Relaxed surfaces of Mg2Ni9Fe3P7 (P-6)

Miller indices refer to the conventional cell with roughly a = 9.0 Å, c = 3.5 Å. A slab's termination, or an adsorbate's site, needn't be the most stable one. Unless it was free, the lattice is the bulk crystal's, which may come from another functional.

A (12-31) slab (12 Fe, 8 Mg, 36 Ni and 28 P atoms), relaxed in RPBE with the first 42 atoms held:
84
Lattice="9.7897 0 0 -1.6776 11.4388 0 0 0 22.6596" pbc="T T F"
P 8.184 0.571 9.445
Fe 1.447 6.692 9.591
P 5.838 6.818 9.742
P 2.461 8.685 9.691
Ni 4.643 4.76 9.813
Ni 0.503 1.51 10.032
Ni 0.35 4.271 9.985
Mg 5.15 9.57 10.007
Fe 7.96 2.7 10.1
Ni 2.191 11 10.176
Ni 6.08 0.931 10.254
Fe 7.72 7.878 10.329
Ni 7.905 10.458 10.282
Mg 3.219 2.343 10.388
P 2.583 5.089 10.629
Ni 7.252 5.244 10.593
Ni 3.785 7.078 10.627
Ni 0.38 8.95 10.585
P 5.893 3.194 10.747
P -0.389 6.554 10.768
P 0.148 11.38 10.929
P -0.318 2.964 11.73
Fe 2.734 9.084 11.876
P 7.125 9.211 12.027
P 3.748 11.077 11.976
Ni 5.93 7.152 12.098
Mg 8.115 0.523 12.292
Ni 1.79 3.903 12.317
Ni 1.637 6.664 12.271
Fe -0.542 5.093 12.385
Ni 5.156 1.954 12.461
Ni 7.367 3.324 12.539
Ni 1.081 1.412 12.567
Fe -0.782 10.271 12.614
Mg 4.507 4.735 12.673
P 3.87 7.481 12.914
Ni 8.54 7.637 12.878
Ni 5.072 9.47 12.912
Ni 1.667 11.343 12.87
P 7.18 5.587 13.032
P 0.899 8.947 13.054
P 3.113 2.334 13.214
P 5.225 9.659 7.166
Fe 0.102 4.354 7.414
P 1.06 6.326 7.389
P 4.554 4.429 7.509
Ni 3.406 2.481 7.716
Mg 3.833 7.182 7.722
Ni 8.873 1.922 7.828
Fe 6.697 0.276 7.895
Ni 7.216 10.468 7.896
Ni 6.519 8.031 7.99
Ni 0.913 8.553 7.97
Ni 3.172 9.946 8.029
P 1.232 2.637 8.127
Fe 6.371 5.492 8.062
Mg 0.261 11.323 8.113
Ni 2.468 4.712 8.327
P 4.617 0.777 8.363
Ni 5.881 2.848 8.425
P 8.01 4.093 8.371
Ni 8.83 6.523 8.42
P -1.191 8.889 8.528
P 0.959 5.344 14.117
Fe 5.636 0.014 14.201
P 6.691 2.018 14.336
P 0.328 0.135 14.406
Ni 7.241 9.478 14.415
Ni 3.126 6.232 14.54
Ni 2.993 8.977 14.526
Mg -0.358 2.922 14.578
Fe 0.814 7.493 14.601
Ni 6.428 4.251 14.688
Ni 8.599 5.825 14.741
Fe 2.158 1.255 14.846
Ni 2.426 3.808 14.814
Mg 5.83 7.09 14.95
Ni 8.02 0.377 14.956
Ni 4.579 2.446 14.971
Ni 0.261 10.033 14.959
P 5.134 9.852 15.202
P -1.167 7.986 15.311
P 2.081 11.321 15.258
P 4.409 4.691 15.514

A (12-31) slab with C added as an adsorbate (1 C, 12 Fe, 8 Mg, 36 Ni and 28 P atoms), relaxed in RPBE with the first 49 atoms held:
85
Lattice="9.7897 0 0 -1.6776 11.4388 0 0 0 22.6596" pbc="T T F"
P 4.409 4.691 5.895
P -1.167 7.986 6.098
P 5.134 9.852 6.208
P 2.081 11.321 6.152
Ni 4.579 2.446 6.439
Ni 8.02 0.377 6.454
Mg 5.83 7.09 6.46
Ni 0.261 10.033 6.45
Fe 2.158 1.255 6.563
Ni 2.426 3.808 6.595
Ni 6.428 4.251 6.722
Ni 8.599 5.825 6.668
Mg -0.358 2.922 6.831
Fe 0.814 7.493 6.809
Ni 3.126 6.232 6.87
Ni 2.993 8.977 6.884
P 0.328 0.135 7.004
Ni 7.241 9.478 6.995
P 6.691 2.018 7.073
Fe 5.636 0.014 7.209
P 0.959 5.344 7.293
P 3.113 2.334 8.195
P 7.18 5.587 8.377
P 0.899 8.947 8.356
P 3.87 7.481 8.496
Ni 8.54 7.637 8.532
Ni 5.072 9.47 8.498
Ni 1.667 11.343 8.54
Mg 4.507 4.735 8.737
Ni 1.081 1.412 8.843
Fe -0.782 10.271 8.795
Ni 5.156 1.954 8.949
Ni 7.367 3.324 8.871
Fe -0.542 5.093 9.025
Mg 8.115 0.523 9.118
Ni 1.79 3.903 9.093
Ni 1.637 6.664 9.139
Ni 5.93 7.152 9.312
P 7.125 9.211 9.383
P 3.748 11.077 9.434
Fe 2.734 9.084 9.533
P -0.318 2.964 9.679
P 0.148 11.38 10.48
P -0.389 6.554 10.641
P 5.893 3.194 10.663
P 2.583 5.089 10.781
Ni 7.252 5.244 10.817
Ni 3.785 7.078 10.783
Ni 0.38 8.95 10.825
Mg 3.221 2.345 11.042
Fe 7.739 7.887 11.087
Ni 7.95 10.453 11.118
Ni 6.032 0.922 11.154
Fe 7.937 2.626 11.231
Ni 2.186 11.006 11.256
Ni 0.564 1.555 11.375
Ni 0.362 4.232 11.433
Mg 5.168 9.582 11.456
Ni 4.654 4.808 11.6
P 5.858 6.83 11.7
P 2.458 8.678 11.743
Fe 1.443 6.674 11.786
P 8.238 0.554 11.983
P 7.996 3.881 12.947
P -1.162 8.99 12.872
Ni 5.866 2.86 12.969
P 4.616 0.795 13.062
Ni 2.469 4.743 13.134
Ni -0.885 6.755 13.178
P 1.248 2.745 13.291
Mg 0.262 11.421 13.34
Fe 6.511 5.448 13.397
Ni 6.54 8.102 13.41
Ni 0.948 8.633 13.431
Ni 3.182 9.962 13.398
Fe 6.71 0.28 13.491
Ni 8.961 1.936 13.566
Ni 7.263 10.534 13.558
Ni 3.421 2.514 13.706
Mg 3.9 7.2 13.701
P 4.59 4.452 13.939
Fe -0.01 4.567 14.029
P 1.23 6.44 14.026
C 8.122 5.334 14.233
P 5.247 9.692 14.265

A (12-31) slab with C added as an adsorbate (1 C, 12 Fe, 8 Mg, 36 Ni and 28 P atoms), relaxed in RPBE with the first 47 atoms held:
85
Lattice="9.7897 0 0 -1.6776 11.4388 0 0 0 22.6596" pbc="T T F"
P 5.225 9.659 5.916
P 1.06 6.326 6.139
Fe 0.102 4.354 6.164
P 4.554 4.429 6.259
Ni 3.406 2.481 6.466
Mg 3.833 7.182 6.472
Fe 6.697 0.276 6.645
Ni 8.873 1.922 6.578
Ni 7.216 10.468 6.646
Ni 6.519 8.031 6.74
Ni 0.913 8.553 6.72
Fe 6.371 5.492 6.812
Ni 3.172 9.946 6.779
P 1.232 2.637 6.877
Mg 0.261 11.323 6.863
P 4.617 0.777 7.113
P 8.01 4.093 7.121
Ni 2.468 4.712 7.077
Ni 5.881 2.848 7.175
Ni 8.83 6.523 7.17
P -1.191 8.889 7.278
P 8.184 0.571 8.195
Fe 1.447 6.692 8.341
P 2.461 8.685 8.441
P 5.838 6.818 8.492
Ni 4.643 4.76 8.563
Ni 0.35 4.271 8.735
Ni 0.503 1.51 8.782
Fe 7.96 2.7 8.85
Mg 5.15 9.57 8.757
Ni 2.191 11 8.926
Ni 6.08 0.931 9.004
Ni 7.905 10.458 9.032
Mg 3.219 2.343 9.138
Fe 7.72 7.878 9.079
Ni 7.252 5.244 9.343
Ni 0.38 8.95 9.335
P 2.583 5.089 9.379
Ni 3.785 7.078 9.377
P 5.893 3.194 9.497
P -0.389 6.554 9.518
P 0.148 11.38 9.679
P -0.318 2.964 10.48
Fe 2.734 9.084 10.626
P 3.748 11.077 10.726
Ni 5.93 7.152 10.848
P 7.125 9.211 10.777
Mg 8.124 0.536 11.021
Ni 1.766 3.875 11.015
Fe -0.514 5.101 11.136
Ni 1.703 6.616 11.072
Ni 5.175 1.921 11.177
Ni 1.072 1.412 11.29
Ni 7.374 3.345 11.283
Fe -0.82 10.295 11.332
Mg 4.489 4.751 11.5
Ni 8.585 7.695 11.609
Ni 1.674 11.356 11.605
P 3.896 7.487 11.687
P 0.875 8.945 11.746
Ni 5.088 9.505 11.659
P 7.208 5.602 11.81
P 3.101 2.344 11.949
P 0.962 5.326 12.865
Fe 5.649 0.039 12.959
P 0.333 0.16 13.127
P 6.696 2.044 13.064
Ni 7.264 9.513 13.178
Mg -0.349 2.938 13.323
Ni 6.424 4.264 13.432
Fe 0.87 7.509 13.435
Ni 3.083 8.98 13.414
Ni 2.47 3.855 13.536
Ni 8.634 5.861 13.489
Ni 3.157 6.35 13.499
Fe 2.137 1.307 13.585
Ni 0.293 10.104 13.643
Ni 8.043 0.433 13.696
Ni 4.582 2.444 13.708
Mg 5.899 7.106 13.704
P 5.197 9.929 13.969
P 2.091 11.432 14.009
P 8.603 8 14.073
P 4.435 4.686 14.331
C 2.223 7.711 14.452

A (12-31) slab with C added as an adsorbate (1 C, 12 Fe, 8 Mg, 36 Ni and 28 P atoms), relaxed in RPBE with the first 49 atoms held:
85
Lattice="9.7897 0 0 -1.6776 11.4388 0 0 0 22.6596" pbc="T T F"
P 4.409 4.691 5.895
P -1.167 7.986 6.098
P 5.134 9.852 6.208
P 2.081 11.321 6.152
Ni 4.579 2.446 6.439
Ni 8.02 0.377 6.454
Mg 5.83 7.09 6.46
Ni 0.261 10.033 6.45
Fe 2.158 1.255 6.563
Ni 2.426 3.808 6.595
Ni 6.428 4.251 6.722
Ni 8.599 5.825 6.668
Mg -0.358 2.922 6.831
Fe 0.814 7.493 6.809
Ni 3.126 6.232 6.87
Ni 2.993 8.977 6.884
P 0.328 0.135 7.004
Ni 7.241 9.478 6.995
P 6.691 2.018 7.073
Fe 5.636 0.014 7.209
P 0.959 5.344 7.293
P 3.113 2.334 8.195
P 7.18 5.587 8.377
P 0.899 8.947 8.356
P 3.87 7.481 8.496
Ni 8.54 7.637 8.532
Ni 5.072 9.47 8.498
Ni 1.667 11.343 8.54
Mg 4.507 4.735 8.737
Ni 1.081 1.412 8.843
Fe -0.782 10.271 8.795
Ni 5.156 1.954 8.949
Ni 7.367 3.324 8.871
Fe -0.542 5.093 9.025
Mg 8.115 0.523 9.118
Ni 1.79 3.903 9.093
Ni 1.637 6.664 9.139
Ni 5.93 7.152 9.312
P 7.125 9.211 9.383
P 3.748 11.077 9.434
Fe 2.734 9.084 9.533
P -0.318 2.964 9.679
P 0.148 11.38 10.48
P -0.389 6.554 10.641
P 5.893 3.194 10.663
P 2.583 5.089 10.781
Ni 7.252 5.244 10.817
Ni 3.785 7.078 10.783
Ni 0.38 8.95 10.825
Mg 3.21 2.344 11.042
Fe 7.713 7.887 11.084
Ni 7.968 10.455 11.108
Ni 6.085 0.93 11.171
Ni 2.207 11.027 11.221
Fe 7.945 2.728 11.279
Ni 0.52 1.521 11.432
Ni 0.392 4.226 11.418
Mg 5.16 9.555 11.432
Ni 4.624 4.746 11.581
P 5.825 6.802 11.664
P 2.447 8.677 11.747
Fe 1.456 6.661 11.78
P 8.215 0.586 11.958
P 8.059 4.217 12.947
P -1.202 8.893 12.89
Ni -0.951 6.523 12.991
P 4.578 0.762 13.051
Ni 2.478 4.71 13.085
P 1.222 2.656 13.275
Fe 6.352 5.498 13.34
Mg 0.301 11.285 13.271
Ni 6.087 2.824 13.364
Ni 6.513 7.976 13.439
Ni 0.89 8.53 13.433
Ni 3.189 9.962 13.385
Ni 7.084 10.385 13.392
Fe 6.695 0.372 13.631
Ni 8.645 2.029 13.673
Ni 3.403 2.486 13.69
Mg 3.834 7.172 13.694
P 4.561 4.425 13.91
Fe 0.109 4.362 14.008
P 1.081 6.322 13.994
P 5.189 9.603 14.278
C 7.078 1.723 14.61

A (12-31) slab (12 Fe, 8 Mg, 36 Ni and 28 P atoms), relaxed in RPBE with the first 49 atoms held:
84
Lattice="9.7897 0 0 -1.6776 11.4388 0 0 0 22.6596" pbc="T T F"
P 4.409 4.691 5.895
P -1.167 7.986 6.098
P 5.134 9.852 6.208
P 2.081 11.321 6.152
Ni 4.579 2.446 6.439
Ni 8.02 0.377 6.454
Mg 5.83 7.09 6.46
Ni 0.261 10.033 6.45
Fe 2.158 1.255 6.563
Ni 2.426 3.808 6.595
Ni 6.428 4.251 6.722
Ni 8.599 5.825 6.668
Mg -0.358 2.922 6.831
Fe 0.814 7.493 6.809
Ni 3.126 6.232 6.87
Ni 2.993 8.977 6.884
P 0.328 0.135 7.004
Ni 7.241 9.478 6.995
P 6.691 2.018 7.073
Fe 5.636 0.014 7.209
P 0.959 5.344 7.293
P 3.113 2.334 8.195
P 7.18 5.587 8.377
P 0.899 8.947 8.356
P 3.87 7.481 8.496
Ni 8.54 7.637 8.532
Ni 5.072 9.47 8.498
Ni 1.667 11.343 8.54
Mg 4.507 4.735 8.737
Ni 1.081 1.412 8.843
Fe -0.782 10.271 8.795
Ni 5.156 1.954 8.949
Ni 7.367 3.324 8.871
Fe -0.542 5.093 9.025
Mg 8.115 0.523 9.118
Ni 1.79 3.903 9.093
Ni 1.637 6.664 9.139
Ni 5.93 7.152 9.312
P 7.125 9.211 9.383
P 3.748 11.077 9.434
Fe 2.734 9.084 9.533
P -0.318 2.964 9.679
P 0.148 11.38 10.48
P -0.389 6.554 10.641
P 5.893 3.194 10.663
P 2.583 5.089 10.781
Ni 7.252 5.244 10.817
Ni 3.785 7.078 10.783
Ni 0.38 8.95 10.825
Mg 3.208 2.342 11.049
Fe 7.72 7.888 11.075
Ni 7.952 10.456 11.118
Ni 6.064 0.934 11.156
Ni 2.199 11.016 11.241
Fe 7.949 2.718 11.296
Ni 0.549 1.539 11.381
Ni 0.388 4.233 11.416
Mg 5.169 9.588 11.454
Ni 4.632 4.78 11.564
P 5.84 6.82 11.676
P 2.444 8.669 11.747
Fe 1.449 6.655 11.781
P 8.237 0.582 11.987
P -1.184 8.88 12.881
Ni 5.885 2.851 12.983
P 8.011 4.098 13.033
Ni -0.957 6.519 12.98
P 4.626 0.778 13.054
Ni 2.475 4.705 13.085
P 1.245 2.637 13.301
Fe 6.37 5.492 13.344
Mg 0.278 11.309 13.302
Ni 6.522 8.028 13.428
Ni 0.917 8.533 13.442
Ni 3.174 9.944 13.393
Fe 6.71 0.27 13.5
Ni 7.225 10.454 13.506
Ni 8.876 1.95 13.586
Ni 3.417 2.477 13.716
Mg 3.833 7.179 13.693
P 4.556 4.431 13.885
Fe 0.106 4.358 13.987
P 1.068 6.321 14.003
P 5.234 9.663 14.261

A (12-31) slab with O added as an adsorbate (12 Fe, 8 Mg, 36 Ni, 1 O and 28 P atoms), relaxed in RPBE with the first 47 atoms held:
85
Lattice="9.7897 0 0 -1.6776 11.4388 0 0 0 22.6596" pbc="T T F"
P 5.225 9.659 5.916
P 1.06 6.326 6.139
Fe 0.102 4.354 6.164
P 4.554 4.429 6.259
Ni 3.406 2.481 6.466
Mg 3.833 7.182 6.472
Fe 6.697 0.276 6.645
Ni 8.873 1.922 6.578
Ni 7.216 10.468 6.646
Ni 6.519 8.031 6.74
Ni 0.913 8.553 6.72
Fe 6.371 5.492 6.812
Ni 3.172 9.946 6.779
P 1.232 2.637 6.877
Mg 0.261 11.323 6.863
P 4.617 0.777 7.113
P 8.01 4.093 7.121
Ni 2.468 4.712 7.077
Ni 5.881 2.848 7.175
Ni 8.83 6.523 7.17
P -1.191 8.889 7.278
P 8.184 0.571 8.195
Fe 1.447 6.692 8.341
P 2.461 8.685 8.441
P 5.838 6.818 8.492
Ni 4.643 4.76 8.563
Ni 0.35 4.271 8.735
Ni 0.503 1.51 8.782
Fe 7.96 2.7 8.85
Mg 5.15 9.57 8.757
Ni 2.191 11 8.926
Ni 6.08 0.931 9.004
Ni 7.905 10.458 9.032
Mg 3.219 2.343 9.138
Fe 7.72 7.878 9.079
Ni 7.252 5.244 9.343
Ni 0.38 8.95 9.335
P 2.583 5.089 9.379
Ni 3.785 7.078 9.377
P 5.893 3.194 9.497
P -0.389 6.554 9.518
P 0.148 11.38 9.679
P -0.318 2.964 10.48
Fe 2.734 9.084 10.626
P 3.748 11.077 10.726
Ni 5.93 7.152 10.848
P 7.125 9.211 10.777
Mg 8.122 0.552 11.01
Ni 1.776 3.873 11.049
Ni 1.748 6.575 11.028
Fe -0.502 5.093 11.146
Ni 5.18 1.911 11.175
Ni 1.074 1.411 11.294
Ni 7.376 3.338 11.285
Fe -0.823 10.295 11.334
Mg 4.528 4.713 11.474
Ni 8.588 7.686 11.598
Ni 5.088 9.508 11.64
Ni 1.644 11.39 11.613
P 3.878 7.498 11.708
P 0.892 8.972 11.747
P 7.22 5.597 11.815
P 3.111 2.334 11.964
Fe 5.603 0.013 12.949
P 1.001 5.387 12.86
P 0.271 0.105 13.103
P 6.703 2.008 13.071
Ni 7.234 9.45 13.162
Ni 3.169 6.203 13.311
Fe 0.876 7.539 13.314
Ni 3.043 8.961 13.266
Ni 6.482 4.246 13.454
Ni 8.653 5.89 13.482
Fe 2.043 1.305 13.622
Mg 9.286 2.966 13.579
Ni 7.981 0.335 13.663
Ni 4.61 2.433 13.693
Ni 2.414 3.826 13.672
Mg 5.86 7.068 13.714
Ni 0.287 10.09 13.65
P 5.122 9.84 13.942
P 2.062 11.421 14.035
P -1.091 8.043 14.059
P 4.464 4.679 14.287
O 1.198 2.62 14.562

A (12-31) slab with O added as an adsorbate (12 Fe, 8 Mg, 36 Ni, 1 O and 28 P atoms), relaxed in RPBE with the first 47 atoms held:
85
Lattice="9.7897 0 0 -1.6776 11.4388 0 0 0 22.6596" pbc="T T F"
P 5.225 9.659 5.916
P 1.06 6.326 6.139
Fe 0.102 4.354 6.164
P 4.554 4.429 6.259
Ni 3.406 2.481 6.466
Mg 3.833 7.182 6.472
Fe 6.697 0.276 6.645
Ni 8.873 1.922 6.578
Ni 7.216 10.468 6.646
Ni 6.519 8.031 6.74
Ni 0.913 8.553 6.72
Fe 6.371 5.492 6.812
Ni 3.172 9.946 6.779
P 1.232 2.637 6.877
Mg 0.261 11.323 6.863
P 4.617 0.777 7.113
P 8.01 4.093 7.121
Ni 2.468 4.712 7.077
Ni 5.881 2.848 7.175
Ni 8.83 6.523 7.17
P -1.191 8.889 7.278
P 8.184 0.571 8.195
Fe 1.447 6.692 8.341
P 2.461 8.685 8.441
P 5.838 6.818 8.492
Ni 4.643 4.76 8.563
Ni 0.35 4.271 8.735
Ni 0.503 1.51 8.782
Fe 7.96 2.7 8.85
Mg 5.15 9.57 8.757
Ni 2.191 11 8.926
Ni 6.08 0.931 9.004
Ni 7.905 10.458 9.032
Mg 3.219 2.343 9.138
Fe 7.72 7.878 9.079
Ni 7.252 5.244 9.343
Ni 0.38 8.95 9.335
P 2.583 5.089 9.379
Ni 3.785 7.078 9.377
P 5.893 3.194 9.497
P -0.389 6.554 9.518
P 0.148 11.38 9.679
P -0.318 2.964 10.48
Fe 2.734 9.084 10.626
P 3.748 11.077 10.726
Ni 5.93 7.152 10.848
P 7.125 9.211 10.777
Mg 8.117 0.548 11.039
Ni 1.772 3.87 11.031
Ni 1.712 6.572 11.027
Ni 5.196 1.91 11.193
Fe -0.523 5.106 11.154
Ni 1.075 1.41 11.309
Ni 7.359 3.364 11.29
Fe -0.79 10.293 11.32
Mg 4.523 4.735 11.462
Ni 8.524 7.67 11.618
Ni 1.682 11.361 11.582
P 3.868 7.508 11.741
P 0.873 8.926 11.729
Ni 5.07 9.479 11.703
P 7.189 5.614 11.832
P 3.107 2.318 11.968
P 0.947 5.322 12.891
Fe 5.684 0.013 12.996
P 0.363 0.159 13.149
P 6.696 2.054 13.093
Ni 7.306 9.586 13.104
Ni 2.723 9.097 13.195
Mg -0.351 2.926 13.339
Ni 3.091 6.162 13.26
Fe 0.775 7.482 13.3
Ni 6.43 4.282 13.475
Ni 8.583 5.845 13.521
Fe 2.206 1.215 13.606
Ni 2.401 3.767 13.57
Ni 8.072 0.461 13.735
Ni 4.586 2.482 13.697
Ni 0.224 9.995 13.681
P 5.272 9.943 13.925
Mg 5.751 7.107 14.003
P 8.605 8.019 14.032
P 2.095 11.231 13.977
P 4.384 4.68 14.282
O 4.964 8.758 14.933

A (12-31) slab with O added as an adsorbate (12 Fe, 8 Mg, 36 Ni, 1 O and 28 P atoms), relaxed in RPBE with the first 49 atoms held:
85
Lattice="9.7897 0 0 -1.6776 11.4388 0 0 0 22.6596" pbc="T T F"
P 4.409 4.691 5.895
P -1.167 7.986 6.098
P 5.134 9.852 6.208
P 2.081 11.321 6.152
Ni 4.579 2.446 6.439
Ni 8.02 0.377 6.454
Mg 5.83 7.09 6.46
Ni 0.261 10.033 6.45
Fe 2.158 1.255 6.563
Ni 2.426 3.808 6.595
Ni 6.428 4.251 6.722
Ni 8.599 5.825 6.668
Mg -0.358 2.922 6.831
Fe 0.814 7.493 6.809
Ni 3.126 6.232 6.87
Ni 2.993 8.977 6.884
P 0.328 0.135 7.004
Ni 7.241 9.478 6.995
P 6.691 2.018 7.073
Fe 5.636 0.014 7.209
P 0.959 5.344 7.293
P 3.113 2.334 8.195
P 7.18 5.587 8.377
P 0.899 8.947 8.356
P 3.87 7.481 8.496
Ni 8.54 7.637 8.532
Ni 5.072 9.47 8.498
Ni 1.667 11.343 8.54
Mg 4.507 4.735 8.737
Ni 1.081 1.412 8.843
Fe -0.782 10.271 8.795
Ni 5.156 1.954 8.949
Ni 7.367 3.324 8.871
Fe -0.542 5.093 9.025
Mg 8.115 0.523 9.118
Ni 1.79 3.903 9.093
Ni 1.637 6.664 9.139
Ni 5.93 7.152 9.312
P 7.125 9.211 9.383
P 3.748 11.077 9.434
Fe 2.734 9.084 9.533
P -0.318 2.964 9.679
P 0.148 11.38 10.48
P -0.389 6.554 10.641
P 5.893 3.194 10.663
P 2.583 5.089 10.781
Ni 7.252 5.244 10.817
Ni 3.785 7.078 10.783
Ni 0.38 8.95 10.825
Mg 3.206 2.343 11.052
Fe 7.722 7.882 11.088
Ni 7.952 10.449 11.118
Ni 6.067 0.933 11.156
Ni 2.197 11.025 11.235
Fe 7.943 2.717 11.299
Ni 0.545 1.544 11.37
Ni 0.3 4.284 11.415
Mg 5.171 9.573 11.456
Ni 4.641 4.787 11.551
P 5.83 6.823 11.694
Fe 1.458 6.653 11.796
P 2.45 8.655 11.757
P 8.241 0.579 11.982
P -1.202 8.875 12.903
P 4.637 0.788 13.044
Ni 5.884 2.85 12.987
P 8.021 4.111 13.034
Ni 2.453 4.586 12.992
Ni -0.915 6.545 13.035
P 1.244 2.574 13.309
Fe 6.366 5.487 13.349
Mg 0.263 11.317 13.291
Ni 0.889 8.617 13.402
Ni 3.191 9.982 13.35
Fe 6.719 0.297 13.51
Ni 6.509 8.019 13.451
Ni 7.213 10.454 13.505
Ni 8.846 1.953 13.59
Ni 3.419 2.451 13.749
P 4.538 4.426 13.855
P 1.136 6.212 13.942
Fe 0.116 4.305 14.013
Mg 3.834 7.228 13.989
P 5.229 9.682 14.265
O 2.041 7.054 14.968

A (12-31) slab (12 Fe, 8 Mg, 36 Ni and 28 P atoms), relaxed in RPBE with the first 47 atoms held:
84
Lattice="9.7897 0 0 -1.6776 11.4388 0 0 0 22.6596" pbc="T T F"
P 5.225 9.659 5.916
P 1.06 6.326 6.139
Fe 0.102 4.354 6.164
P 4.554 4.429 6.259
Ni 3.406 2.481 6.466
Mg 3.833 7.182 6.472
Fe 6.697 0.276 6.645
Ni 8.873 1.922 6.578
Ni 7.216 10.468 6.646
Ni 6.519 8.031 6.74
Ni 0.913 8.553 6.72
Fe 6.371 5.492 6.812
Ni 3.172 9.946 6.779
P 1.232 2.637 6.877
Mg 0.261 11.323 6.863
P 4.617 0.777 7.113
P 8.01 4.093 7.121
Ni 2.468 4.712 7.077
Ni 5.881 2.848 7.175
Ni 8.83 6.523 7.17
P -1.191 8.889 7.278
P 8.184 0.571 8.195
Fe 1.447 6.692 8.341
P 2.461 8.685 8.441
P 5.838 6.818 8.492
Ni 4.643 4.76 8.563
Ni 0.35 4.271 8.735
Ni 0.503 1.51 8.782
Fe 7.96 2.7 8.85
Mg 5.15 9.57 8.757
Ni 2.191 11 8.926
Ni 6.08 0.931 9.004
Ni 7.905 10.458 9.032
Mg 3.219 2.343 9.138
Fe 7.72 7.878 9.079
Ni 7.252 5.244 9.343
Ni 0.38 8.95 9.335
P 2.583 5.089 9.379
Ni 3.785 7.078 9.377
P 5.893 3.194 9.497
P -0.389 6.554 9.518
P 0.148 11.38 9.679
P -0.318 2.964 10.48
Fe 2.734 9.084 10.626
P 3.748 11.077 10.726
Ni 5.93 7.152 10.848
P 7.125 9.211 10.777
Mg 8.126 0.542 11.029
Ni 1.771 3.868 11.027
Ni 1.759 6.561 11.039
Fe -0.504 5.106 11.145
Ni 5.181 1.919 11.182
Ni 1.066 1.408 11.299
Ni 7.374 3.345 11.291
Fe -0.82 10.3 11.343
Mg 4.516 4.733 11.477
Ni 8.577 7.685 11.603
Ni 5.092 9.508 11.647
Ni 1.669 11.352 11.591
P 3.873 7.51 11.722
P 0.887 8.962 11.742
P 7.215 5.598 11.82
P 3.101 2.326 11.958
P 0.989 5.351 12.88
Fe 5.641 0.02 12.953
P 0.323 0.146 13.148
P 6.694 2.025 13.075
Ni 7.25 9.488 13.173
Mg -0.346 2.936 13.33
Ni 3.153 6.241 13.346
Fe 0.856 7.521 13.308
Ni 3.025 8.985 13.289
Ni 6.448 4.251 13.459
Ni 8.641 5.861 13.498
Fe 2.15 1.262 13.587
Ni 2.45 3.815 13.553
Ni 8.023 0.393 13.707
Ni 4.585 2.438 13.708
Mg 5.855 7.094 13.712
Ni 0.277 10.045 13.669
P 5.15 9.866 13.95
P -1.117 8.022 14.046
P 2.083 11.345 13.999
P 4.43 4.679 14.299
